Relaxed structures: I-42d CuGaS2(101) on P31c Si3N4(10-10)

3 cells of CuGaS2(101) on 2 of Si3N4(10-10), with [1-3-1] along [1-213]; the film is strained by −2.7% and −4.3% in the plane and +3.3% along its normal. The learned potential PET-MAD placed the film on the substrate, for up to three pairs of terminations. DFT then relaxed up to 6 Å on each side of the interface, with the rest of the substrate held and the rest of the film rigid, and the same atoms of each slab alone.

The interface (30 Cu, 30 Ga, 96 N, 60 S and 72 Si atoms), relaxed in r2SCAN+rVV10:
288
Lattice="5.6136 7.7442 0 -5.6136 7.7442 0 0 0 57.6" pbc="T T F"
Si -0.043 0.753 6.794
Si -0.043 8.497 6.794
N -4.016 8.797 6.936
N 1.598 8.797 6.936
N 2.188 3.832 7.071
N 2.188 11.576 7.071
N 0.08 6.882 7.286
N -1.338 9.376 7.266
N 4.275 9.376 7.266
N 0.08 14.626 7.286
Si -2.974 10.081 7.418
Si 2.639 10.081 7.418
N -2.663 6.314 7.642
N 2.951 6.314 7.642
Si -3.933 7.311 7.896
Si 1.681 7.311 7.896
Si -2.955 4.718 8.386
Si 2.658 4.718 8.386
Si -1.159 6.425 8.405
Si 4.455 6.425 8.405
N -1.267 4.861 9.081
Si -1.208 9.325 9.084
Si 4.406 9.325 9.084
N -1.267 12.605 9.081
N -2.721 10.049 9.235
N 2.893 10.049 9.235
N 0.167 2.43 9.573
N -4.028 7.73 9.566
N -1.152 7.704 9.579
N 1.585 7.73 9.566
N 4.462 7.704 9.579
N 0.167 10.174 9.573
N 1.467 4.974 9.699
N 1.467 12.718 9.699
Si -0.031 4.106 10.011
Si -0.031 11.85 10.011
Si -4.014 9.356 10.097
Si 1.6 9.355 10.097
Si -3.997 6.413 10.649
Si 1.617 6.413 10.649
Si -1.172 7.4 11.252
Si 4.442 7.4 11.252
N -2.595 6.502 11.648
N 3.018 6.502 11.648
N -0.316 3.872 11.743
N 0.223 6.506 11.671
N -0.316 11.616 11.743
N 0.223 14.25 11.671
N -4.083 9.431 11.818
N 1.53 9.431 11.818
N -1.277 8.902 12.124
N 4.337 8.902 12.124
Si -0.001 2.301 12.394
Si -0.001 10.045 12.394
Si -0.001 5.221 12.778
Si -0.001 12.966 12.778
Si -2.808 9.093 12.944
Si 2.806 9.093 12.944
Si -2.808 6.173 13.328
Si 2.806 6.173 13.328
N 1.53 5.03 13.598
N 1.53 12.774 13.598
N -1.277 5.559 13.903
N -1.277 13.303 13.903
N -3.123 7.744 13.979
N 2.491 7.744 13.979
N 0.218 2.664 14.08
N -2.589 10.372 14.101
N 0.218 10.409 14.08
N 3.025 10.372 14.101
Si 1.64 3.558 14.515
Si 1.64 11.303 14.515
Si -1.166 2.557 15.093
Si -1.166 10.301 15.093
Si -1.166 5.501 15.636
Si -1.166 13.245 15.636
Si -2.808 7.966 15.665
Si 2.806 7.966 15.665
N -1.277 8.772 15.909
N 4.337 8.772 15.909
N -1.163 3.872 16.214
N 1.644 3.872 16.214
N -2.589 6.324 16.193
N 0.218 6.324 16.235
N 3.025 6.324 16.193
N -1.163 11.616 16.214
N 1.644 11.616 16.214
N 0.218 14.068 16.235
N -4.083 8.772 16.519
N 1.53 8.772 16.519
Si -0.001 0.222 16.764
Si -3.973 5.501 16.792
Si 1.64 5.501 16.792
Si -0.001 7.966 16.764
Si 1.64 2.557 17.335
Si 1.64 10.301 17.335
Si -1.166 3.558 17.914
Si -1.166 11.303 17.914
N 0.218 2.628 18.327
N -2.589 10.409 18.348
N 0.218 10.372 18.327
N 3.024 10.409 18.348
N -0.316 7.744 18.45
N 5.298 7.744 18.45
N 1.53 5.559 18.525
N 1.53 13.303 18.525
N -1.277 5.03 18.83
N -1.277 12.774 18.83
Si -0.001 6.173 19.101
Si -0.001 13.917 19.101
Si -0.001 1.349 19.485
Si -0.001 9.093 19.485
Si -2.808 5.221 19.65
Si 2.806 5.221 19.65
Si -2.808 10.045 20.034
Si 2.806 10.045 20.034
N -4.083 8.902 20.305
N 1.53 8.902 20.305
N -1.273 9.45 20.589
N 4.349 9.442 20.624
N 2.482 3.884 20.699
N 2.544 11.63 20.726
N -2.565 6.495 20.787
N 0.218 6.509 20.79
N 3.033 6.494 20.799
N 0.221 14.237 20.774
Si -3.97 7.39 21.179
Si 1.641 7.417 21.2
Si -1.167 6.449 21.82
Si 4.452 6.399 21.797
Si -1.173 9.418 22.317
Si -2.78 4.128 22.442
Si 2.768 4.121 22.407
Si 4.395 9.363 22.357
N -1.293 12.658 22.696
N -1.31 5.01 22.833
N -3.99 7.691 22.842
N -2.63 10.201 22.832
N 4.442 7.712 22.888
N -1.172 7.801 22.87
N 1.644 7.776 22.864
N 2.995 10.208 22.912
N 0.185 10.268 22.93
N 0.073 2.385 23.197
Si -3.992 9.324 23.325
N 1.563 12.658 23.339
N 1.576 4.926 23.36
Si 1.582 9.396 23.422
Si 0 11.876 23.599
Si -0.048 4.764 24.078
Si -3.983 6.485 24.108
Si 1.672 6.511 24.052
Si 4.479 7.333 24.575
Si -1.147 7.423 24.567
N 0.136 6.361 24.809
Si -0.111 2.213 24.975
N -4.143 9.309 25.029
N 0.211 14.229 25.062
N 2.928 6.837 25.152
N -2.719 7 25.167
N 1.49 9.317 25.162
N -0.275 11.557 25.283
N -1.236 8.905 25.448
N -0.224 3.797 25.538
N 4.333 8.849 25.463
Si 0.021 9.992 25.841
Si 2.732 8.411 25.884
Si -2.873 8.632 25.876
Ga 0.217 12.935 26.472
S -3.29 5.059 27.317
Ga 0.295 3.728 27.39
S -3.284 10.074 27.548
S 2.163 8.156 27.889
Ga 0.163 9.396 28.133
S -1.185 12.774 28.36
S -1.178 2.536 28.636
S -1.227 7.671 28.671
Ga 2.796 6.326 29.024
Ga 2.634 11.6 29.106
S 0.976 5.021 29.379
Ga -3.034 8.792 29.39
S -4.792 7.492 29.639
S 0.951 10.379 30.021
Cu -0.597 6.299 30.347
Cu -0.813 11.715 30.309
Cu -0.664 1.216 30.399
S -2.438 5.155 30.996
S 3.186 7.611 30.967
S -2.479 10.323 31.033
Cu 1.369 3.967 31.391
Cu -4.18 6.504 31.502
Cu 1.499 8.928 31.616
S -0.235 2.537 32.224
S -0.24 7.635 32.211
S -0.235 12.847 32.24
Ga -1.989 3.858 32.778
Ga 3.646 6.409 32.809
Ga -1.966 9.009 32.792
S 1.94 5.068 33.431
S -3.673 7.65 33.431
S 1.94 10.231 33.431
Ga 0.247 1.255 34.056
Ga 0.246 6.417 34.056
Ga 0.247 11.58 34.056
S -1.459 5.074 34.641
S 4.155 7.656 34.641
S -1.459 10.237 34.641
Cu 2.488 3.879 35.275
Cu -3.125 6.46 35.275
Cu 2.488 9.042 35.275
S 0.791 2.513 35.874
S 0.791 7.676 35.874
S 0.791 12.839 35.874
Cu -0.9 3.883 36.479
Cu -0.9 9.046 36.479
Cu -0.901 14.209 36.479
S 3.044 5.079 37.107
S -2.57 7.661 37.107
S 3.044 10.242 37.107
Ga 1.334 6.417 37.69
Ga -4.279 8.998 37.69
Ga 1.334 11.579 37.69
S -0.356 5.068 38.321
S 5.257 7.65 38.321
S -0.356 10.231 38.321
Ga -2.05 6.417 38.945
Ga 3.563 8.999 38.945
Ga -2.05 11.58 38.945
S 1.858 7.656 39.531
S -3.755 10.237 39.531
S 1.858 12.819 39.531
Cu 0.192 3.879 40.165
Cu 0.192 9.042 40.165
Cu 0.192 14.205 40.165
S -1.505 2.513 40.764
S -1.505 7.676 40.764
S -1.505 12.839 40.764
Cu 2.417 6.465 41.369
Cu -3.197 9.046 41.369
Cu 2.416 11.627 41.369
S 0.747 5.079 41.997
S -4.866 7.661 41.997
S 0.747 10.242 41.997
Ga -0.962 6.417 42.58
Ga 4.651 8.998 42.58
Ga -0.962 11.579 42.58
S -2.653 5.068 43.211
S 2.961 7.65 43.211
S -2.653 10.231 43.211
Ga 1.267 3.836 43.835
Ga -4.347 6.417 43.835
Ga 1.267 8.999 43.835
S -0.438 2.493 44.42
S -0.438 7.656 44.42
S -0.438 12.819 44.42
Cu -2.105 3.879 45.055
Cu 3.509 6.46 45.055
Cu -2.105 9.042 45.055
S 1.812 5.094 45.653
S -3.802 7.676 45.653
S 1.812 10.257 45.653
Cu 0.087 1.277 46.245
Cu 0.087 6.44 46.245
Cu 0.087 11.603 46.245
S -1.585 5.061 46.904
S 4.029 7.642 46.904
S -1.585 10.223 46.904
Ga 2.304 3.803 47.455
Ga -3.31 6.385 47.455
Ga 2.304 8.966 47.455
S 0.557 2.503 48.08
S 0.557 7.666 48.08
S 0.557 12.829 48.08
Ga -1.083 3.903 48.845
Ga 4.531 6.484 48.845
Ga -1.083 9.066 48.845
S 2.701 5.159 49.253
S -2.913 7.74 49.253
S 2.701 10.321 49.253
Cu 0.685 6.105 49.648
Cu -4.929 8.686 49.648
Cu 0.685 11.268 49.648
Cu -1.806 6.258 50.289
Cu 3.807 8.84 50.289
Cu -1.806 11.421 50.289
S -0.516 4.702 50.879
S 5.098 7.283 50.879
S -0.516 9.865 50.879

The strained slab of I-42d CuGaS2(101) alone (30 Cu, 30 Ga and 60 S atoms), relaxed in r2SCAN+rVV10:
120
Lattice="5.6136 7.7442 0 -5.6136 7.7442 0 0 0 38.4" pbc="T T F"
S -3.438 5.08 7.421
S 2.175 7.661 7.422
S -3.438 10.242 7.422
S -1.318 2.388 8.476
Ga 0.587 3.474 8.527
S -1.318 7.55 8.476
Ga 0.586 8.637 8.527
S -1.318 12.714 8.476
Ga 0.587 13.799 8.527
Ga 2.723 6.397 9.181
Ga -2.891 8.978 9.181
Ga 2.723 11.56 9.181
S 0.938 5.15 9.928
S -4.675 7.731 9.928
S 0.938 10.313 9.928
Cu -0.806 1.346 10.422
Cu -0.806 6.509 10.422
Cu -0.806 11.672 10.422
S -2.451 5.069 11.057
S 3.162 7.651 11.057
S -2.452 10.232 11.057
Cu 1.448 3.823 11.677
Cu -4.165 6.405 11.677
Cu 1.448 8.986 11.677
S -0.266 2.487 12.309
S -0.266 7.649 12.309
S -0.266 12.812 12.309
Ga -1.986 3.821 12.892
Ga 3.627 6.402 12.892
Ga -1.986 8.983 12.892
S 1.927 5.051 13.522
S -3.687 7.633 13.522
S 1.927 10.214 13.522
Ga 0.233 1.238 14.146
Ga 0.233 6.4 14.146
Ga 0.233 11.563 14.146
S -1.472 5.057 14.732
S 4.141 7.639 14.732
S -1.472 10.22 14.732
Cu 2.475 3.862 15.366
Cu -3.139 6.443 15.366
Cu 2.475 9.025 15.366
S 0.778 2.496 15.965
S 0.778 7.659 15.965
S 0.778 12.821 15.965
Cu -0.914 3.866 16.57
Cu -0.914 9.029 16.57
Cu -0.914 14.192 16.57
S 3.03 5.062 17.198
S -2.583 7.643 17.198
S 3.03 10.225 17.198
Ga 1.321 6.399 17.781
Ga -4.293 8.981 17.781
Ga 1.321 11.562 17.781
S -0.37 5.051 18.412
S 5.244 7.633 18.412
S -0.37 10.214 18.412
Ga -2.064 6.4 19.036
Ga 3.55 8.982 19.036
Ga -2.064 11.563 19.036
S 1.845 7.639 19.621
S -3.769 10.22 19.621
S 1.845 12.802 19.621
Cu 0.178 3.862 20.256
Cu 0.178 9.025 20.256
Cu 0.178 14.188 20.256
S -1.519 2.496 20.854
S -1.519 7.659 20.854
S -1.519 12.821 20.854
Cu 2.403 6.448 21.459
Cu -3.211 9.029 21.459
Cu 2.403 11.61 21.459
S 0.734 5.062 22.087
S -4.88 7.643 22.087
S 0.734 10.225 22.087
Ga -0.976 6.399 22.671
Ga 4.638 8.981 22.671
Ga -0.976 11.562 22.671
S -2.666 5.051 23.302
S 2.947 7.633 23.302
S -2.666 10.214 23.302
Ga 1.253 3.819 23.926
Ga -4.36 6.4 23.926
Ga 1.253 8.982 23.926
S -0.452 2.476 24.511
S -0.452 7.639 24.511
S -0.452 12.802 24.511
Cu -2.118 3.862 25.145
Cu 3.495 6.443 25.145
Cu -2.118 9.025 25.145
S 1.798 5.077 25.744
S -3.816 7.659 25.744
S 1.798 10.24 25.744
Cu 0.073 1.26 26.335
Cu 0.073 6.423 26.335
Cu 0.073 11.586 26.335
S -1.598 5.043 26.995
S 4.015 7.625 26.995
S -1.598 10.206 26.995
Ga 2.29 3.786 27.546
Ga -3.323 6.368 27.546
Ga 2.29 8.949 27.546
S 0.544 2.486 28.171
S 0.544 7.649 28.171
S 0.544 12.812 28.171
Ga -1.096 3.886 28.936
Ga 4.517 6.467 28.936
Ga -1.096 9.049 28.936
S 2.687 5.141 29.344
S -2.927 7.723 29.344
S 2.687 10.304 29.344
Cu 0.671 0.925 29.739
Cu 0.671 6.088 29.739
Cu 0.671 11.25 29.739
Cu -1.82 6.241 30.379
Cu 3.793 8.823 30.379
Cu -1.82 11.404 30.379
S -0.529 4.685 30.97
S 5.084 7.266 30.97
S -0.529 9.848 30.97

The interface (30 Cu, 30 Ga, 96 N, 60 S and 72 Si atoms), relaxed in r2SCAN+rVV10:
288
Lattice="5.6136 7.7442 0 -5.6136 7.7442 0 0 0 57.6" pbc="T T F"
Si -0.043 0.753 6.727
Si -0.043 8.497 6.727
N -4.016 8.797 6.869
N 1.598 8.797 6.869
N 2.188 3.832 7.004
N 2.188 11.576 7.004
N 0.08 6.882 7.219
N -1.338 9.376 7.199
N 4.275 9.376 7.199
N 0.08 14.626 7.219
Si -2.974 10.081 7.351
Si 2.639 10.081 7.351
N -2.663 6.314 7.576
N 2.951 6.314 7.576
Si -3.933 7.311 7.83
Si 1.681 7.311 7.83
Si -2.955 4.718 8.319
Si 2.658 4.718 8.319
Si -1.159 6.425 8.338
Si 4.455 6.425 8.338
N -1.267 4.861 9.015
Si -1.208 9.325 9.017
Si 4.406 9.325 9.017
N -1.267 12.605 9.015
N -2.721 10.049 9.168
N 2.893 10.049 9.168
N 0.167 2.43 9.506
N -4.028 7.73 9.499
N -1.152 7.704 9.513
N 1.585 7.73 9.499
N 4.462 7.704 9.513
N 0.167 10.174 9.506
N 1.467 4.974 9.633
N 1.467 12.718 9.633
Si -0.031 4.106 9.944
Si -0.031 11.85 9.944
Si -4.014 9.356 10.03
Si 1.6 9.355 10.03
Si -3.997 6.413 10.583
Si 1.617 6.413 10.583
Si -1.172 7.4 11.185
Si 4.442 7.4 11.185
N -2.595 6.502 11.581
N 0.223 6.506 11.604
N 3.018 6.502 11.581
N 0.223 14.25 11.604
N -0.316 3.872 11.676
N -0.316 11.616 11.676
N -4.083 9.431 11.752
N 1.53 9.431 11.752
N -1.277 8.902 12.057
N 4.337 8.902 12.057
Si -0.001 2.301 12.327
Si -0.001 10.045 12.327
Si -0.001 5.221 12.711
Si -0.001 12.966 12.711
Si -2.808 9.093 12.877
Si 2.806 9.093 12.877
Si -2.808 6.173 13.261
Si 2.806 6.173 13.261
N 1.53 5.03 13.531
N 1.53 12.774 13.531
N -1.277 5.559 13.836
N -1.277 13.303 13.836
N -3.123 7.744 13.912
N 2.491 7.744 13.912
N 0.218 2.664 14.014
N -2.589 10.372 14.034
N 0.218 10.409 14.014
N 3.025 10.372 14.034
Si 1.64 3.558 14.448
Si 1.64 11.303 14.448
Si -1.166 2.557 15.026
Si -1.166 10.301 15.026
Si -1.166 5.501 15.569
Si -2.808 7.966 15.598
Si 2.806 7.966 15.598
Si -1.166 13.245 15.569
N -1.277 8.772 15.842
N 4.337 8.772 15.842
N -1.163 3.872 16.147
N 1.644 3.872 16.147
N -2.589 6.324 16.126
N 3.025 6.324 16.126
N -1.163 11.616 16.147
N 1.644 11.616 16.147
N 0.218 6.324 16.168
N 0.218 14.068 16.168
N -4.083 8.772 16.452
N 1.53 8.772 16.452
Si -0.001 0.222 16.697
Si -3.973 5.501 16.725
Si 1.64 5.501 16.725
Si -0.001 7.966 16.697
Si 1.64 2.557 17.269
Si 1.64 10.301 17.269
Si -1.166 3.558 17.847
Si -1.166 11.303 17.847
N 0.218 2.628 18.26
N -2.589 10.409 18.281
N 0.218 10.372 18.26
N 3.024 10.409 18.281
N -0.316 7.744 18.383
N 5.298 7.744 18.383
N 1.53 5.559 18.458
N 1.53 13.303 18.458
N -1.277 5.03 18.763
N -1.277 12.774 18.763
Si -0.001 6.173 19.034
Si -0.001 13.917 19.034
Si -0.001 1.349 19.418
Si -0.001 9.093 19.418
Si -2.808 5.221 19.583
Si 2.806 5.221 19.583
Si -2.808 10.045 19.967
Si 2.806 10.045 19.967
N -4.083 8.902 20.238
N 1.53 8.902 20.238
N 4.342 9.451 20.529
N -1.266 9.434 20.564
N 2.476 11.622 20.629
N 2.536 3.881 20.654
N -2.588 6.498 20.73
N 0.221 6.499 20.71
N 3.042 6.513 20.705
N 0.214 14.274 20.721
Si -3.974 7.427 21.139
Si 1.64 7.397 21.123
Si -1.168 6.4 21.72
Si 4.435 6.474 21.735
Si -1.164 1.671 22.253
Si -2.852 4.101 22.333
Si -1.198 9.333 22.3
Si 2.856 4.107 22.356
N -1.29 4.894 22.573
N -1.31 12.765 22.69
N -1.164 7.684 22.842
N 1.653 7.671 22.805
N -3.969 7.773 22.809
N 4.442 7.808 22.829
N 2.995 10.188 22.788
N 0.213 2.501 22.863
N -2.597 10.194 22.859
N 0.104 10.064 23.132
N 1.591 4.89 23.258
Si 1.637 9.305 23.303
N 1.561 12.648 23.271
Si -4.004 9.384 23.395
Si 0.011 4.139 23.451
Si -0.093 12.497 23.937
Si 1.646 6.448 24.049
Si -3.942 6.479 23.971
Si -1.113 7.274 24.534
Si 4.501 7.42 24.522
N 0.14 14.083 24.726
Si -0.144 9.974 24.937
N 0.23 6.385 24.992
N 1.482 9.344 25.032
N -0.381 3.764 25.08
N -2.689 6.811 25.05
N 2.92 6.99 25.128
N -4.095 9.316 25.179
N -0.51 11.546 25.282
N -1.244 8.783 25.457
N 4.433 8.87 25.525
Si 0.071 2.325 25.826
Si 2.745 8.607 25.837
Si -2.856 8.342 25.873
Cu 0.366 4.963 26.279
Cu -1.768 12.095 26.507
Cu -0.995 1.412 27.724
S 2.167 4.902 27.659
S 2.306 9.833 27.696
S -3.086 7.445 27.814
Cu 0.57 3.294 28.065
Cu 0.844 13.984 28.583
Cu 0.636 8.89 28.781
S -1.1 4.822 28.883
S -1.137 10.182 28.856
S 4.575 7.307 28.99
Ga 2.752 6.012 29.51
Ga 2.976 11.091 29.523
Ga -2.719 8.767 29.561
S 1.069 2.278 30.092
S 1.232 12.456 30.123
S 1.08 7.336 30.236
Ga -0.542 0.833 30.817
Ga -0.66 5.992 30.754
Ga -0.562 11.235 30.761
S 3.325 4.813 31.37
S -2.3 7.432 31.363
S 3.348 9.898 31.415
Cu -3.946 5.991 31.941
Cu 1.62 3.458 31.969
Cu 1.604 8.614 32.011
S -0.108 4.781 32.61
S -0.102 9.962 32.599
S -0.048 15.061 32.626
Cu -1.818 3.428 33.204
Cu 3.796 6.01 33.204
Cu -1.818 8.591 33.204
S -3.487 4.814 33.832
S 2.126 7.395 33.832
S -3.487 9.977 33.832
Ga 0.417 0.895 34.416
Ga 0.417 6.058 34.416
Ga 0.417 11.221 34.416
S -1.274 2.244 35.047
S -1.274 7.406 35.047
S -1.274 12.569 35.047
Ga -2.968 6.057 35.671
Ga 2.646 8.639 35.671
Ga -2.968 11.22 35.671
S 0.941 4.819 36.256
S -4.673 7.4 36.256
S 0.941 9.981 36.256
Cu -0.726 3.433 36.891
Cu -0.726 8.595 36.891
Cu -0.726 13.758 36.891
S -2.423 4.799 37.489
S 3.191 7.38 37.489
S -2.423 9.962 37.489
Cu 1.499 6.01 38.094
Cu -4.115 8.591 38.094
Cu 1.499 11.173 38.094
S -0.17 2.233 38.722
S -0.17 7.395 38.722
S -0.17 12.558 38.722
Ga -1.88 6.058 39.306
Ga 3.734 8.639 39.306
Ga -1.88 11.221 39.306
S 2.043 4.825 39.936
S -3.57 7.406 39.936
S 2.043 9.988 39.936
Ga 0.349 3.476 40.56
Ga 0.349 8.639 40.56
Ga 0.349 13.801 40.56
S -1.356 4.819 41.146
S 4.258 7.4 41.146
S -1.356 9.981 41.146
Cu 2.591 6.014 41.78
Cu -3.022 8.596 41.78
Cu 2.591 11.177 41.78
S 0.894 2.217 42.379
S 0.894 7.38 42.379
S 0.894 12.543 42.379
Cu -0.798 6.01 42.984
Cu 4.816 8.591 42.984
Cu -0.798 11.173 42.984
S 3.147 4.814 43.612
S -2.467 7.395 43.612
S 3.147 9.977 43.612
Ga 1.437 3.477 44.195
Ga -4.176 6.058 44.195
Ga 1.437 8.639 44.195
S -0.253 4.825 44.826
S 5.36 7.406 44.826
S -0.253 9.988 44.826
Ga -1.947 3.476 45.45
Ga 3.666 6.057 45.45
Ga -1.947 8.639 45.45
S 1.942 7.389 46.026
S -3.671 9.97 46.026
S 1.942 12.551 46.026
Cu 0.227 0.902 46.674
Cu 0.227 6.065 46.674
Cu 0.227 11.228 46.674
S -1.497 2.222 47.281
S -1.497 7.385 47.281
S -1.497 12.548 47.281
Cu -3.135 5.917 47.927
Cu 2.479 8.499 47.927
Cu -3.135 11.08 47.927
S 0.74 4.72 48.412
S -4.874 7.301 48.412
S 0.74 9.883 48.412
Ga -1.051 3.487 49.157
Ga -1.051 8.65 49.157
Ga -1.051 13.813 49.157
Ga 1.082 6.418 49.794
Ga -4.532 9 49.794
Ga 1.082 11.581 49.794
S -2.619 4.908 49.886
S 2.994 7.489 49.886
S -2.62 10.071 49.886
S -0.505 2.213 50.914
S -0.505 7.376 50.914
S -0.505 12.539 50.914

The strained slab of I-42d CuGaS2(101) alone (30 Cu, 30 Ga and 60 S atoms), relaxed in r2SCAN+rVV10:
120
Lattice="5.6136 7.7442 0 -5.6136 7.7442 0 0 0 38.4" pbc="T T F"
S 2.203 5.149 7.429
S -3.411 7.73 7.429
S 2.203 10.312 7.429
Cu -2.11 6.175 7.983
Cu 3.504 8.756 7.982
Cu -2.11 11.338 7.982
Cu 1.002 3.738 8.661
Cu 1.002 8.9 8.661
Cu 1.002 14.063 8.661
S -1.011 4.706 9.05
S 4.602 7.288 9.05
S -1.011 9.869 9.05
Ga 2.79 5.935 9.467
Ga -2.824 8.516 9.467
Ga 2.79 11.098 9.467
S 1.157 2.184 10.226
S 1.157 7.347 10.226
S 1.157 12.509 10.226
Ga -0.589 0.88 10.867
Ga -0.589 6.043 10.867
Ga -0.589 11.206 10.867
S 3.309 4.8 11.409
S -2.305 7.381 11.409
S 3.309 9.962 11.409
Cu 1.638 3.428 12.05
Cu -3.975 6.01 12.05
Cu 1.638 8.591 12.05
S -0.089 4.757 12.668
S -0.089 9.919 12.668
S -0.089 15.082 12.668
Cu -1.827 3.41 13.26
Cu 3.787 5.991 13.26
Cu -1.827 8.572 13.26
S 2.118 7.377 13.888
S -3.496 9.958 13.888
S 2.118 12.539 13.888
Ga 0.408 0.876 14.471
Ga 0.408 6.039 14.471
Ga 0.408 11.202 14.471
S -1.282 2.225 15.102
S -1.282 7.388 15.102
S -1.282 12.55 15.102
Ga -2.976 6.038 15.726
Ga 2.638 8.62 15.726
Ga -2.976 11.201 15.726
S 0.932 4.8 16.311
S -4.681 7.381 16.311
S 0.932 9.963 16.311
Cu -0.734 3.414 16.946
Cu -0.734 8.577 16.946
Cu -0.734 13.739 16.946
S -2.431 4.78 17.544
S 3.182 7.361 17.544
S -2.431 9.943 17.544
Cu 1.491 5.991 18.149
Cu -4.123 8.572 18.149
Cu 1.49 11.154 18.149
S -0.179 2.214 18.777
S -0.179 7.377 18.777
S -0.179 12.539 18.777
Ga -1.888 6.039 19.361
Ga 3.725 8.62 19.361
Ga -1.888 11.202 19.361
S 2.035 4.806 19.991
S -3.579 7.388 19.991
S 2.035 9.969 19.991
Ga 0.341 3.457 20.616
Ga 0.341 8.62 20.616
Ga 0.341 13.783 20.616
S -1.364 4.8 21.201
S 4.249 7.381 21.201
S -1.364 9.963 21.201
Cu 2.583 5.995 21.835
Cu -3.031 8.577 21.835
Cu 2.583 11.158 21.835
S 0.886 2.199 22.434
S 0.886 7.361 22.434
S 0.886 12.524 22.434
Cu -0.806 5.991 23.039
Cu 4.808 8.572 23.039
Cu -0.806 11.154 23.039
S 3.138 4.795 23.667
S -2.475 7.377 23.667
S 3.138 9.958 23.667
Ga 1.429 3.458 24.25
Ga -4.185 6.039 24.25
Ga 1.429 8.62 24.25
S -0.262 4.806 24.881
S 5.352 7.388 24.881
S -0.262 9.969 24.881
Ga -1.956 3.457 25.505
Ga 3.658 6.038 25.505
Ga -1.956 8.62 25.505
S 1.934 7.37 26.082
S -3.68 9.951 26.082
S 1.934 12.533 26.082
Cu 0.219 0.883 26.729
Cu 0.219 6.046 26.729
Cu 0.219 11.209 26.729
S -1.506 2.203 27.336
S -1.506 7.366 27.336
S -1.506 12.529 27.336
Cu -3.143 5.898 27.982
Cu 2.47 8.48 27.982
Cu -3.143 11.061 27.982
S 0.731 4.701 28.468
S -4.882 7.282 28.468
S 0.731 9.864 28.468
Ga -1.059 3.468 29.212
Ga -1.059 8.631 29.212
Ga -1.059 13.794 29.212
Ga 1.073 6.399 29.849
Ga -4.54 8.981 29.849
Ga 1.073 11.562 29.849
S -2.628 4.889 29.941
S 2.986 7.47 29.941
S -2.628 10.052 29.941
S -0.514 2.194 30.969
S -0.514 7.357 30.969
S -0.514 12.52 30.969
